Relaxed structures from a DFT study of Ag at the coincidence interface of Cu(111) with Ta-terminated trigonal Ta2N(0001)

They can include metastable forms and reference structures, such as a clean host or a free molecule. Learned potentials proposed many of the starting structures, and made any amorphous part.

A periodic cell (AgCu90N18Ta36), relaxed in r2SCAN with the first 31 atoms held:
145
Lattice="8.849 2.1896 0 -6.3207 6.5687 0 0 0 24.4581" pbc="T T T"
N 0.414 4.614 19.546
N 3.371 5.349 19.546
N 1.256 7.543 19.546
N -0.437 1.718 19.59
N 2.528 2.434 19.555
N 5.494 3.158 19.59
N -2.545 3.871 19.59
N -4.647 6.081 19.555
N -1.689 6.802 19.555
Ta 1.271 1.219 20.847
Ta 4.208 1.929 20.847
Ta -2.966 5.6 20.847
Ta 7.206 2.64 20.903
Ta -0.844 3.46 20.903
Ta 2.095 4.14 20.853
Ta 4.999 4.837 20.903
Ta 0.005 6.324 20.853
Ta 2.941 7.042 20.853
Cu 0.53 4.938 23.033
Cu 3.032 5.288 23.033
Cu -3.376 7.295 23.031
Cu 1.479 7.28 23.033
Cu 0.284 0.52 23.115
Cu 1.645 2.766 23.072
Cu 4.096 3.133 23.115
Cu -1.868 5.094 23.115
Cu -4.493 5.151 23.072
Cu -0.961 7.4 23.072
Cu -0.794 2.678 23.284
Cu 6.504 2.988 23.284
Cu 5.651 5.271 23.284
Cu 2.957 2.184 0.714
Cu 1.736 4.367 0.677
Cu 0.378 6.529 0.678
Cu -4.641 6.584 0.716
Cu -2.123 6.562 0.713
Cu 2.93 6.625 0.678
Cu 0.464 2.142 0.804
Cu 5.408 2.174 0.803
Cu 7.939 2.179 0.757
Cu -0.805 4.331 0.753
Cu -3.356 4.445 0.802
Cu 4.231 4.441 0.754
Cu 6.738 4.379 0.877
Cu 4.197 1.447 2.817
Cu -0.834 1.454 2.841
Cu 1.696 1.461 2.821
Cu 5.46 3.642 2.836
Cu -2.111 3.666 2.835
Cu 0.434 3.661 2.805
Cu 2.948 3.653 2.787
Cu -0.85 5.838 2.788
Cu 1.681 5.843 2.764
Cu -3.384 5.857 2.819
Cu 4.196 5.854 2.806
Cu 0.414 8.012 2.808
Cu 2.942 8.034 2.795
Cu 0.415 0.728 4.875
Cu 2.94 0.73 4.867
Cu -0.844 2.93 4.866
Cu 1.675 2.935 4.865
Cu 4.204 2.923 4.861
Cu 6.744 2.917 4.867
Cu -4.648 5.103 4.872
Cu -2.11 5.107 4.862
Cu 0.418 5.124 4.875
Cu 2.934 5.115 4.87
Cu 5.469 5.105 4.861
Cu -0.84 7.297 4.865
Cu 1.683 7.295 4.882
Cu -2.099 2.197 6.912
Cu 0.403 2.203 6.916
Cu 2.944 2.21 6.886
Cu 5.488 2.2 6.902
Cu -3.378 4.35 6.912
Cu -0.837 4.369 6.942
Cu 4.21 4.399 6.921
Cu -2.106 6.537 6.881
Cu -4.662 6.567 6.906
Cu 7.98 2.194 6.955
Cu 1.677 4.395 6.964
Cu 0.413 6.574 6.984
Cu 2.937 6.574 6.98
Cu 4.231 1.399 8.83
Cu 1.681 1.508 8.891
Cu 5.526 3.682 8.933
Cu -3.424 5.796 8.878
Cu -0.848 1.499 9.015
Cu -2.117 3.634 9.01
Cu 3.016 3.688 8.976
Cu -0.866 5.753 9.016
Cu 2.865 8.095 9.024
Cu 0.456 3.63 9.058
Cu 1.677 5.847 9.092
Cu 4.207 5.882 9.068
Cu 0.357 8.023 9.09
Cu -3.381 7.255 10.751
Cu 0.552 1.091 11.099
Ag 4.519 2.671 11.05
Cu 1.991 3.009 11.095
Cu -2.474 5.015 11.086
Cu -4.892 5.371 11.117
Cu 7.008 2.948 11.185
Cu -0.898 3.058 11.168
Cu 0.509 4.97 11.195
Cu 5.44 5.047 11.151
Cu 3.037 5.23 11.205
Cu -0.939 6.87 11.16
Cu 1.535 7.293 11.198
Ta 2.929 0.728 13.26
Ta -1.243 5.118 13.349
Ta 5.925 1.477 13.382
Ta 0.798 2.933 13.359
Ta 3.732 3.688 13.402
Ta 6.72 4.382 13.389
Ta 1.673 5.839 13.396
Ta 4.626 6.539 13.356
Ta 2.511 8.724 13.352
N 2.507 2.413 14.643
N -4.631 6.089 14.636
N -1.712 6.822 14.634
N -0.431 1.692 14.652
N 5.451 3.172 14.662
N -2.531 3.91 14.657
N 0.408 4.623 14.685
N 3.358 5.369 14.697
N 1.255 7.542 14.688
Ta 1.255 1.22 15.921
Ta 4.199 1.95 15.922
Ta 7.149 2.685 15.94
Ta -0.858 3.409 15.94
Ta 2.092 4.136 15.945
Ta 5.049 4.872 15.943
Ta -2.959 5.607 15.921
Ta -0.017 6.333 15.942
Ta 2.941 7.065 15.945
Ta 5.891 1.459 18.289
Ta 8.844 2.191 18.291
Ta 0.834 2.909 18.289
Ta 3.792 3.64 18.29
Ta 6.736 4.373 18.313
Ta -1.276 5.1 18.29
Ta 1.678 5.833 18.284
Ta 4.634 6.562 18.29
Ta -3.377 7.292 18.281

A periodic cell (AgCu90N18Ta36), relaxed in r2SCAN with the first 31 atoms held:
145
Lattice="8.849 2.1896 0 -6.3207 6.5687 0 0 0 24.4581" pbc="T T T"
N 0.414 4.614 19.546
N 3.371 5.349 19.546
N 1.256 7.543 19.546
N -0.437 1.718 19.59
N 2.528 2.434 19.555
N 5.494 3.158 19.59
N -2.545 3.871 19.59
N -4.647 6.081 19.555
N -1.689 6.802 19.555
Ta 1.271 1.219 20.847
Ta 4.208 1.929 20.847
Ta -2.966 5.6 20.847
Ta 7.206 2.64 20.903
Ta -0.844 3.46 20.903
Ta 2.095 4.14 20.853
Ta 4.999 4.837 20.903
Ta 0.005 6.324 20.853
Ta 2.941 7.042 20.853
Cu 0.53 4.938 23.033
Cu 3.032 5.288 23.033
Cu -3.376 7.295 23.031
Cu 1.479 7.28 23.033
Cu 0.284 0.52 23.115
Cu 1.645 2.766 23.072
Cu 4.096 3.133 23.115
Cu -1.868 5.094 23.115
Cu -4.493 5.151 23.072
Cu -0.961 7.4 23.072
Cu -0.794 2.678 23.284
Cu 6.504 2.988 23.284
Cu 5.651 5.271 23.284
Cu 2.96 2.181 0.711
Cu 1.738 4.363 0.676
Cu 0.38 6.525 0.676
Cu -4.639 6.581 0.712
Cu -2.121 6.558 0.712
Cu 2.931 6.621 0.676
Cu 0.466 2.138 0.8
Cu 5.41 2.171 0.8
Cu 7.94 2.176 0.753
Cu -0.803 4.328 0.752
Cu -3.354 4.442 0.8
Cu 4.232 4.438 0.753
Cu 6.739 4.377 0.874
Cu -0.831 1.45 2.833
Cu 4.203 1.441 2.812
Cu 1.702 1.455 2.813
Cu 2.952 3.646 2.786
Cu 5.464 3.636 2.832
Cu -2.11 3.661 2.833
Cu 0.437 3.653 2.803
Cu -0.844 5.831 2.787
Cu 1.685 5.834 2.763
Cu 4.198 5.846 2.802
Cu -3.38 5.852 2.814
Cu 0.419 8.005 2.801
Cu 2.946 8.027 2.786
Cu 0.422 0.721 4.857
Cu -0.846 2.922 4.861
Cu 1.682 2.925 4.861
Cu 4.211 2.913 4.858
Cu 6.753 2.909 4.857
Cu -4.644 5.093 4.857
Cu -2.105 5.103 4.858
Cu 0.426 5.11 4.876
Cu 2.941 5.101 4.874
Cu 5.471 5.092 4.859
Cu -3.372 7.293 4.86
Cu -0.831 7.289 4.858
Cu 1.69 7.284 4.872
Cu 0.396 2.196 6.895
Cu 2.957 2.199 6.883
Cu 5.51 2.196 6.89
Cu 7.998 2.181 6.934
Cu -3.372 4.334 6.889
Cu -0.837 4.359 6.936
Cu 4.22 4.376 6.938
Cu 6.744 4.368 6.916
Cu -2.093 6.544 6.881
Cu -4.653 6.555 6.88
Cu 1.687 4.374 6.974
Cu 0.424 6.557 6.972
Cu 2.946 6.557 6.97
Cu 1.655 1.508 8.84
Cu 4.293 1.454 8.832
Cu -3.405 5.761 8.831
Cu -0.86 1.474 8.998
Cu -2.117 3.602 8.992
Cu 5.516 3.644 8.997
Cu 3.033 3.658 9.009
Cu -0.866 5.745 9.003
Cu 2.892 8.079 8.999
Cu 0.45 3.619 9.058
Cu 1.683 5.828 9.087
Cu 4.214 5.857 9.053
Cu 0.399 8.005 9.055
Ag -3.345 7.282 10.812
Cu 0.464 1.051 11.07
Cu 4.496 2.725 11.075
Cu 1.982 3.037 11.105
Cu -2.398 4.948 11.061
Cu -4.884 5.284 11.085
Cu -0.849 6.975 11.093
Cu 6.877 2.909 11.161
Cu -0.902 3.013 11.158
Cu 0.47 4.977 11.193
Cu 5.405 4.995 11.154
Cu 3.019 5.204 11.191
Cu 1.575 7.31 11.188
Ta 3.745 3.677 13.347
Ta -1.242 5.128 13.346
Ta 2.927 0.738 13.404
Ta 5.911 1.489 13.359
Ta 0.792 2.936 13.359
Ta 6.725 4.383 13.382
Ta 1.671 5.841 13.39
Ta 4.628 6.533 13.354
Ta 2.507 8.722 13.35
N -0.435 1.691 14.655
N 2.506 2.441 14.659
N 5.45 3.175 14.657
N -2.528 3.908 14.656
N 0.407 4.624 14.682
N 3.361 5.358 14.682
N -4.647 6.075 14.656
N -1.694 6.822 14.655
N 1.247 7.548 14.681
Ta 1.247 1.222 15.931
Ta 4.202 1.955 15.93
Ta 7.149 2.685 15.941
Ta -0.858 3.411 15.94
Ta 2.096 4.134 15.943
Ta 5.047 4.872 15.94
Ta -2.96 5.601 15.929
Ta -0.02 6.335 15.942
Ta 2.943 7.067 15.943
Ta 5.891 1.459 18.291
Ta 8.843 2.19 18.293
Ta 0.834 2.91 18.29
Ta 3.792 3.641 18.293
Ta 6.736 4.373 18.311
Ta -1.276 5.099 18.293
Ta 1.679 5.834 18.281
Ta 4.634 6.562 18.291
Ta -3.376 7.293 18.279

A slab (AgCu91N18Ta36), relaxed in r2SCAN with the first 31 atoms held:
146
Lattice="8.849 2.1896 0 -6.3207 6.5687 0 0 0 35.14" pbc="T T F"
N -0.431 1.711 12.709
N 2.533 2.427 12.674
N 5.499 3.151 12.709
N -2.539 3.864 12.709
N 0.419 4.607 12.664
N 3.376 5.342 12.664
N -4.642 6.074 12.674
N -1.684 6.795 12.674
N 1.262 7.536 12.664
Ta 1.276 1.212 13.966
Ta 4.213 1.922 13.966
Ta 7.211 2.633 14.022
Ta -0.839 3.453 14.022
Ta 2.1 4.133 13.972
Ta 5.005 4.83 14.022
Ta -2.961 5.592 13.966
Ta 0.01 6.317 13.972
Ta 2.946 7.035 13.972
Cu 0.289 0.513 16.234
Cu 1.651 2.758 16.191
Cu 4.101 3.126 16.234
Cu 0.535 4.931 16.152
Cu -4.488 5.143 16.191
Cu -1.862 5.087 16.234
Cu 3.038 5.28 16.152
Cu -3.371 7.288 16.15
Cu 1.484 7.273 16.152
Cu -0.956 7.393 16.191
Cu -0.789 2.671 16.403
Cu 6.509 2.981 16.403
Cu 5.657 5.264 16.403
Ag -2.532 3.888 4.329
Ta 0.842 2.91 6.492
Ta 3.792 3.64 6.491
Ta 6.748 4.343 6.474
Ta -1.244 5.117 6.479
Ta 1.684 5.834 6.511
Ta 4.608 6.566 6.48
Ta -3.372 7.292 6.492
Ta -0.418 8.021 6.505
Ta 2.523 8.749 6.505
N -2.528 3.881 7.748
N -0.422 1.692 7.782
N 2.528 2.423 7.773
N 5.478 3.152 7.782
N 0.422 4.611 7.782
N 3.371 5.341 7.782
N -4.637 6.075 7.781
N -1.686 6.805 7.781
N 1.262 7.535 7.792
Ta 1.265 1.209 9.045
Ta 4.212 1.938 9.046
Ta -0.847 3.397 9.037
Ta 2.108 4.126 9.048
Ta 5.06 4.861 9.037
Ta -2.949 5.582 9.034
Ta 7.162 2.667 9.054
Ta -0.001 6.316 9.053
Ta 2.948 7.048 9.053
Ta 0.837 2.906 11.399
Ta 3.798 3.635 11.4
Ta 6.742 4.368 11.418
Ta -1.27 5.096 11.398
Ta 1.685 5.827 11.39
Ta 4.641 6.555 11.397
Ta -3.371 7.286 11.392
Ta -0.422 8.022 11.399
Ta 2.53 8.753 11.4
Cu 2.962 2.176 18.297
Cu 7.944 2.173 18.34
Cu -0.8 4.323 18.34
Cu 1.742 4.357 18.256
Cu 4.238 4.433 18.339
Cu 0.382 6.523 18.256
Cu -4.633 6.575 18.297
Cu -2.118 6.556 18.297
Cu 2.937 6.617 18.256
Cu 0.468 2.131 18.39
Cu 5.412 2.171 18.39
Cu -3.346 4.437 18.389
Cu 6.744 4.373 18.468
Cu 1.687 5.832 20.333
Cu -0.83 1.445 20.441
Cu 1.704 1.447 20.414
Cu 4.201 1.441 20.413
Cu 0.44 3.643 20.393
Cu 2.954 3.64 20.374
Cu 5.465 3.638 20.441
Cu -2.103 3.659 20.441
Cu -0.845 5.83 20.374
Cu 4.206 5.848 20.392
Cu -3.374 5.851 20.413
Cu 0.414 8.007 20.393
Cu 2.951 8.027 20.374
Cu 0.423 5.105 22.441
Cu 2.944 5.099 22.44
Cu 1.688 7.284 22.44
Cu 0.427 0.714 22.474
Cu -0.839 2.913 22.478
Cu 1.686 2.911 22.463
Cu 4.205 2.907 22.475
Cu 6.742 2.904 22.478
Cu -4.637 5.1 22.461
Cu -2.106 5.109 22.475
Cu 5.473 5.102 22.478
Cu -3.372 7.29 22.486
Cu -0.844 7.288 22.463
Cu 0.42 2.182 24.534
Cu 2.944 2.185 24.539
Cu 5.473 2.184 24.535
Cu 8.005 2.178 24.528
Cu -3.373 4.375 24.534
Cu -0.842 4.377 24.526
Cu 1.681 4.375 24.517
Cu 4.206 4.375 24.527
Cu 6.739 4.373 24.536
Cu -4.637 6.56 24.539
Cu -2.107 6.566 24.539
Cu 0.42 6.564 24.518
Cu 2.947 6.561 24.518
Cu -0.848 1.446 26.588
Cu 1.68 1.448 26.594
Cu 4.208 1.45 26.595
Cu -2.109 3.64 26.588
Cu 0.417 3.639 26.585
Cu 2.941 3.64 26.588
Cu 5.47 3.641 26.588
Cu -3.374 5.828 26.595
Cu -0.845 5.83 26.588
Cu 1.68 5.829 26.581
Cu 4.207 5.829 26.586
Cu 0.417 8.017 26.586
Cu 2.945 8.015 26.588
Cu 0.416 0.716 28.634
Cu -0.847 2.907 28.63
Cu 1.679 2.907 28.632
Cu 4.208 2.909 28.633
Cu 6.736 2.908 28.63
Cu -4.64 5.096 28.633
Cu -2.11 5.097 28.633
Cu 0.418 5.097 28.629
Cu 2.944 5.097 28.63
Cu 5.473 5.098 28.63
Cu -3.376 7.286 28.637
Cu -0.846 7.287 28.632
Cu 1.681 7.285 28.629

A slab (AgCu91N18Ta36), relaxed in r2SCAN with the first 31 atoms held:
146
Lattice="8.849 2.1896 0 -6.3207 6.5687 0 0 0 35.14" pbc="T T F"
N -0.431 1.711 12.709
N 2.533 2.427 12.674
N 5.499 3.151 12.709
N -2.539 3.864 12.709
N 0.419 4.607 12.664
N 3.376 5.342 12.664
N -4.642 6.074 12.674
N -1.684 6.795 12.674
N 1.262 7.536 12.664
Ta 1.276 1.212 13.966
Ta 4.213 1.922 13.966
Ta 7.211 2.633 14.022
Ta -0.839 3.453 14.022
Ta 2.1 4.133 13.972
Ta 5.005 4.83 14.022
Ta -2.961 5.592 13.966
Ta 0.01 6.317 13.972
Ta 2.946 7.035 13.972
Cu 0.289 0.513 16.234
Cu 1.651 2.758 16.191
Cu 4.101 3.126 16.234
Cu 0.535 4.931 16.152
Cu -4.488 5.143 16.191
Cu -1.862 5.087 16.234
Cu 3.038 5.28 16.152
Cu -3.371 7.288 16.15
Cu 1.484 7.273 16.152
Cu -0.956 7.393 16.191
Cu -0.789 2.671 16.403
Cu 6.509 2.981 16.403
Cu 5.657 5.264 16.403
Ag 7.164 2.663 4.322
Ta -2.116 2.214 6.483
Ta 0.844 2.914 6.493
Ta 3.79 3.642 6.493
Ta -1.261 5.097 6.5
Ta 1.686 5.826 6.497
Ta -6.288 6.551 6.487
Ta 4.632 6.556 6.501
Ta -3.372 7.293 6.5
Ta -0.447 7.996 6.487
N -0.425 1.694 7.766
N 2.527 2.429 7.78
N 5.479 3.155 7.766
N -2.531 3.893 7.791
N 0.425 4.609 7.782
N 3.369 5.338 7.781
N -4.623 6.069 7.789
N -1.696 6.793 7.789
N 1.263 7.535 7.766
Ta 1.261 1.209 9.041
Ta 4.215 1.94 9.042
Ta 7.162 2.667 9.03
Ta -0.841 3.393 9.046
Ta 5.057 4.854 9.046
Ta 0.001 6.316 9.044
Ta 2.946 7.047 9.044
Ta 2.108 4.127 9.052
Ta -2.95 5.587 9.056
Ta 0.839 2.905 11.398
Ta 3.797 3.634 11.399
Ta 6.743 4.366 11.417
Ta -1.268 5.096 11.402
Ta 1.686 5.828 11.389
Ta 4.639 6.553 11.401
Ta -3.371 7.289 11.393
Ta -0.421 8.023 11.396
Ta 2.529 8.753 11.396
Cu 2.962 2.177 18.297
Cu 7.944 2.174 18.341
Cu -0.799 4.324 18.34
Cu 1.742 4.359 18.256
Cu 4.238 4.434 18.339
Cu 0.382 6.524 18.256
Cu -4.633 6.577 18.298
Cu -2.117 6.557 18.298
Cu 2.937 6.618 18.256
Cu 0.468 2.133 18.39
Cu 5.412 2.172 18.39
Cu -3.346 4.438 18.389
Cu 6.744 4.374 18.469
Cu 1.687 5.834 20.333
Cu -0.829 1.446 20.442
Cu 1.704 1.449 20.414
Cu 4.201 1.443 20.414
Cu 0.441 3.645 20.393
Cu 2.954 3.642 20.374
Cu 5.465 3.64 20.441
Cu -2.103 3.661 20.441
Cu -0.845 5.832 20.374
Cu -3.373 5.853 20.413
Cu 4.206 5.85 20.392
Cu 0.414 8.009 20.393
Cu 2.951 8.029 20.374
Cu 0.423 5.108 22.441
Cu 2.944 5.102 22.44
Cu 1.688 7.286 22.44
Cu 0.428 0.717 22.475
Cu -0.839 2.916 22.479
Cu 1.687 2.913 22.463
Cu 4.205 2.91 22.475
Cu 6.742 2.906 22.479
Cu -4.637 5.103 22.462
Cu -2.106 5.112 22.475
Cu 5.473 5.104 22.478
Cu -3.372 7.292 22.487
Cu -0.844 7.291 22.463
Cu 0.42 2.185 24.534
Cu 2.944 2.188 24.54
Cu 5.473 2.188 24.535
Cu 8.005 2.181 24.529
Cu -3.372 4.378 24.534
Cu -0.842 4.38 24.527
Cu 1.682 4.378 24.518
Cu 4.206 4.378 24.528
Cu 6.739 4.376 24.536
Cu -4.636 6.563 24.54
Cu -2.107 6.569 24.539
Cu 0.421 6.567 24.518
Cu 2.947 6.564 24.518
Cu -0.847 1.45 26.589
Cu 1.68 1.451 26.595
Cu 4.209 1.453 26.595
Cu -2.109 3.643 26.588
Cu 0.417 3.643 26.585
Cu 2.942 3.643 26.588
Cu 5.47 3.644 26.589
Cu -3.374 5.831 26.595
Cu -0.844 5.833 26.588
Cu 1.681 5.832 26.581
Cu 4.208 5.833 26.587
Cu 0.417 8.021 26.587
Cu 2.946 8.019 26.589
Cu 0.416 0.72 28.634
Cu -0.847 2.911 28.631
Cu 1.68 2.911 28.633
Cu 4.208 2.912 28.634
Cu 6.737 2.911 28.631
Cu -4.64 5.1 28.634
Cu -2.109 5.101 28.634
Cu 0.418 5.1 28.629
Cu 2.944 5.101 28.63
Cu 5.473 5.102 28.631
Cu -3.375 7.29 28.638
Cu -0.846 7.291 28.633
Cu 1.681 7.289 28.63

A slab (AgCu90N18Ta36), relaxed in r2SCAN with the first 31 atoms held:
145
Lattice="8.849 2.1896 0 -6.3207 6.5687 0 0 0 35.14" pbc="T T F"
N -0.431 1.711 12.709
N 2.533 2.427 12.674
N 5.499 3.151 12.709
N -2.539 3.864 12.709
N 0.419 4.607 12.664
N 3.376 5.342 12.664
N -4.642 6.074 12.674
N -1.684 6.795 12.674
N 1.262 7.536 12.664
Ta 1.276 1.212 13.966
Ta 4.213 1.922 13.966
Ta 7.211 2.633 14.022
Ta -0.839 3.453 14.022
Ta 2.1 4.133 13.972
Ta 5.005 4.83 14.022
Ta -2.961 5.592 13.966
Ta 0.01 6.317 13.972
Ta 2.946 7.035 13.972
Cu 0.289 0.513 16.234
Cu 1.651 2.758 16.191
Cu 4.101 3.126 16.234
Cu 0.535 4.931 16.152
Cu -4.488 5.143 16.191
Cu -1.862 5.087 16.234
Cu 3.038 5.28 16.152
Cu -3.371 7.288 16.15
Cu 1.484 7.273 16.152
Cu -0.956 7.393 16.191
Cu -0.789 2.671 16.403
Cu 6.509 2.981 16.403
Cu 5.657 5.264 16.403
Ta 0.84 2.912 6.503
Ta 3.793 3.642 6.503
Ta 6.741 4.372 6.499
Ta -1.265 5.1 6.503
Ta 1.685 5.831 6.508
Ta 4.635 6.56 6.503
Ta -3.372 7.291 6.502
Ta -0.422 8.022 6.503
Ta 2.526 8.752 6.503
N -0.424 1.694 7.779
N 2.528 2.423 7.779
N 5.479 3.155 7.78
N -2.528 3.881 7.78
N 0.419 4.611 7.78
N 3.374 5.343 7.78
N -4.636 6.073 7.779
N -1.686 6.803 7.779
N 1.263 7.535 7.78
Ta 1.264 1.207 9.039
Ta 4.214 1.937 9.039
Ta 7.162 2.667 9.043
Ta -0.843 3.395 9.043
Ta 2.108 4.126 9.042
Ta 5.057 4.857 9.043
Ta -2.95 5.586 9.039
Ta -0.001 6.314 9.042
Ta 2.949 7.046 9.042
Ta 0.839 2.905 11.396
Ta 3.797 3.634 11.398
Ta 6.742 4.368 11.417
Ta -1.27 5.096 11.397
Ta 1.686 5.828 11.388
Ta 4.64 6.555 11.396
Ta -3.371 7.287 11.389
Ta -0.422 8.023 11.396
Ta 2.53 8.753 11.397
Cu 2.961 2.162 18.296
Cu 7.942 2.159 18.339
Cu -0.802 4.309 18.34
Cu 1.74 4.343 18.255
Cu 4.236 4.42 18.34
Cu -2.12 6.543 18.298
Cu 0.38 6.509 18.254
Cu -4.635 6.561 18.298
Cu 2.935 6.604 18.257
Cu 0.466 2.116 18.389
Cu 5.41 2.158 18.388
Cu -3.348 4.423 18.393
Cu 6.742 4.36 18.468
Cu 1.683 5.808 20.331
Cu -0.833 1.419 20.439
Cu 1.702 1.423 20.413
Cu 4.197 1.417 20.412
Cu -2.106 3.636 20.442
Cu 0.437 3.618 20.392
Cu 2.951 3.616 20.372
Cu 5.461 3.615 20.44
Cu -3.377 5.829 20.416
Cu -0.848 5.806 20.373
Cu 4.202 5.826 20.393
Cu 0.41 7.982 20.39
Cu 2.947 8.003 20.373
Cu 0.419 5.072 22.437
Cu 2.939 5.067 22.436
Cu 1.682 7.251 22.435
Cu 0.424 0.681 22.474
Cu -0.841 2.88 22.475
Cu 1.684 2.877 22.462
Cu 4.199 2.874 22.474
Cu 6.736 2.87 22.474
Cu -4.642 5.071 22.463
Cu -2.111 5.079 22.476
Cu 5.468 5.072 22.476
Cu -3.376 7.258 22.491
Cu -0.851 7.255 22.462
Cu 0.417 2.142 24.532
Cu 2.939 2.144 24.547
Cu 5.465 2.142 24.532
Cu 8 2.137 24.52
Cu -3.38 4.339 24.533
Cu -0.847 4.338 24.52
Cu 1.677 4.336 24.512
Cu 4.199 4.336 24.52
Cu 6.734 4.333 24.524
Cu -4.64 6.522 24.548
Cu -2.115 6.527 24.547
Cu 0.414 6.522 24.512
Cu 2.94 6.523 24.513
Cu -0.855 1.402 26.572
Cu 1.673 1.404 26.612
Cu 4.203 1.407 26.611
Cu -2.115 3.595 26.572
Cu 0.407 3.598 26.574
Cu 2.933 3.593 26.585
Cu 5.465 3.598 26.572
Cu -3.38 5.783 26.612
Cu -0.853 5.789 26.584
Cu 1.674 5.784 26.573
Cu 4.2 5.78 26.575
Cu 0.415 7.974 26.574
Cu 2.943 7.971 26.585
Cu 0.351 0.665 28.631
Cu -0.854 2.852 28.618
Cu 1.642 2.91 28.63
Cu 4.227 2.917 28.63
Cu 6.723 2.866 28.618
Cu -4.673 4.998 28.632
Cu -2.082 5.003 28.63
Cu 2.93 5.049 28.625
Cu 0.413 5.058 28.623
Cu 5.475 5.056 28.619
Cu -0.794 7.244 28.63
Cu 1.68 7.235 28.624
Ag -3.382 7.24 28.941

A slab (AgCu90N18Ta36), relaxed in r2SCAN with the first 31 atoms held:
145
Lattice="8.849 2.1896 0 -6.3207 6.5687 0 0 0 35.14" pbc="T T F"
N -0.431 1.711 12.709
N 2.533 2.427 12.674
N 5.499 3.151 12.709
N -2.539 3.864 12.709
N 0.419 4.607 12.664
N 3.376 5.342 12.664
N -4.642 6.074 12.674
N -1.684 6.795 12.674
N 1.262 7.536 12.664
Ta 1.276 1.212 13.966
Ta 4.213 1.922 13.966
Ta 7.211 2.633 14.022
Ta -0.839 3.453 14.022
Ta 2.1 4.133 13.972
Ta 5.005 4.83 14.022
Ta -2.961 5.592 13.966
Ta 0.01 6.317 13.972
Ta 2.946 7.035 13.972
Cu 0.289 0.513 16.234
Cu 1.651 2.758 16.191
Cu 4.101 3.126 16.234
Cu 0.535 4.931 16.152
Cu -4.488 5.143 16.191
Cu -1.862 5.087 16.234
Cu 3.038 5.28 16.152
Cu -3.371 7.288 16.15
Cu 1.484 7.273 16.152
Cu -0.956 7.393 16.191
Cu -0.789 2.671 16.403
Cu 6.509 2.981 16.403
Cu 5.657 5.264 16.403
Ta 0.84 2.912 6.501
Ta 3.793 3.642 6.501
Ta 6.741 4.372 6.497
Ta -1.265 5.1 6.501
Ta 1.685 5.831 6.506
Ta 4.635 6.56 6.502
Ta -3.372 7.291 6.501
Ta -0.421 8.022 6.501
Ta 2.526 8.752 6.501
N -0.424 1.694 7.777
N 2.528 2.424 7.776
N 5.479 3.155 7.777
N -2.528 3.881 7.777
N 0.42 4.611 7.778
N 3.374 5.343 7.778
N -4.636 6.074 7.777
N -1.686 6.803 7.776
N 1.263 7.535 7.778
Ta 1.264 1.208 9.037
Ta 4.214 1.936 9.037
Ta 7.162 2.667 9.042
Ta -0.843 3.395 9.041
Ta 2.108 4.126 9.04
Ta 5.057 4.857 9.042
Ta -2.95 5.586 9.037
Ta -0.001 6.314 9.04
Ta 2.949 7.047 9.04
Ta 0.839 2.905 11.395
Ta 3.797 3.634 11.397
Ta 6.743 4.368 11.416
Ta -1.27 5.096 11.396
Ta 1.685 5.828 11.387
Ta 4.64 6.555 11.396
Ta -3.371 7.287 11.388
Ta -0.422 8.023 11.395
Ta 2.53 8.753 11.396
Cu 2.961 2.169 18.294
Cu 7.943 2.166 18.339
Cu -0.802 4.316 18.339
Cu 1.74 4.35 18.253
Cu 4.237 4.426 18.339
Cu 0.381 6.516 18.253
Cu -4.633 6.567 18.295
Cu -2.119 6.55 18.295
Cu 2.936 6.61 18.255
Cu 0.466 2.123 18.388
Cu 5.411 2.166 18.388
Cu -3.346 4.429 18.39
Cu 6.743 4.366 18.47
Cu 1.685 5.82 20.327
Cu -0.831 1.432 20.444
Cu 1.701 1.431 20.409
Cu 4.197 1.432 20.408
Cu -2.105 3.647 20.444
Cu 0.436 3.63 20.389
Cu 2.951 3.627 20.368
Cu 5.463 3.627 20.444
Cu -3.371 5.84 20.41
Cu -0.847 5.82 20.369
Cu 4.206 5.835 20.389
Cu 0.412 7.997 20.388
Cu 2.951 8.014 20.369
Cu 1.681 2.885 22.45
Cu -4.629 5.087 22.45
Cu 0.418 5.088 22.429
Cu 2.942 5.082 22.429
Cu -0.854 7.28 22.45
Cu 1.686 7.269 22.428
Cu 0.423 0.693 22.475
Cu -0.842 2.896 22.484
Cu 4.199 2.896 22.476
Cu 6.739 2.888 22.483
Cu -2.103 5.094 22.477
Cu 5.471 5.086 22.484
Cu -3.374 7.274 22.481
Cu 0.413 2.151 24.537
Cu 2.941 2.162 24.536
Cu 5.462 2.174 24.536
Cu 7.999 2.152 24.537
Cu 1.678 4.325 24.477
Cu -3.364 4.358 24.536
Cu -0.838 4.358 24.537
Cu 4.199 4.362 24.538
Cu 6.736 4.353 24.545
Cu -4.636 6.543 24.536
Cu -2.115 6.549 24.536
Cu 0.39 6.56 24.477
Cu 2.971 6.557 24.478
Cu -0.857 1.423 26.603
Cu 1.683 1.43 26.602
Cu 4.206 1.42 26.601
Cu -2.108 3.612 26.603
Cu 0.388 3.569 26.605
Cu 2.97 3.572 26.605
Cu 5.469 3.624 26.604
Cu -3.385 5.808 26.602
Cu -0.904 5.801 26.605
Ag 1.677 5.807 26.615
Cu 4.259 5.808 26.605
Cu 0.385 8.041 26.604
Cu 2.965 8.044 26.606
Cu -3.379 7.262 28.644
Cu -0.845 7.255 28.648
Cu 0.417 0.708 28.657
Cu -0.856 2.88 28.661
Cu 1.681 2.891 28.65
Cu 4.216 2.872 28.656
Cu 6.733 2.89 28.66
Cu -4.652 5.072 28.651
Cu -2.129 5.069 28.657
Cu 0.378 5.052 28.732
Cu 2.977 5.051 28.732
Cu 5.475 5.071 28.662
Cu 1.678 7.304 28.733
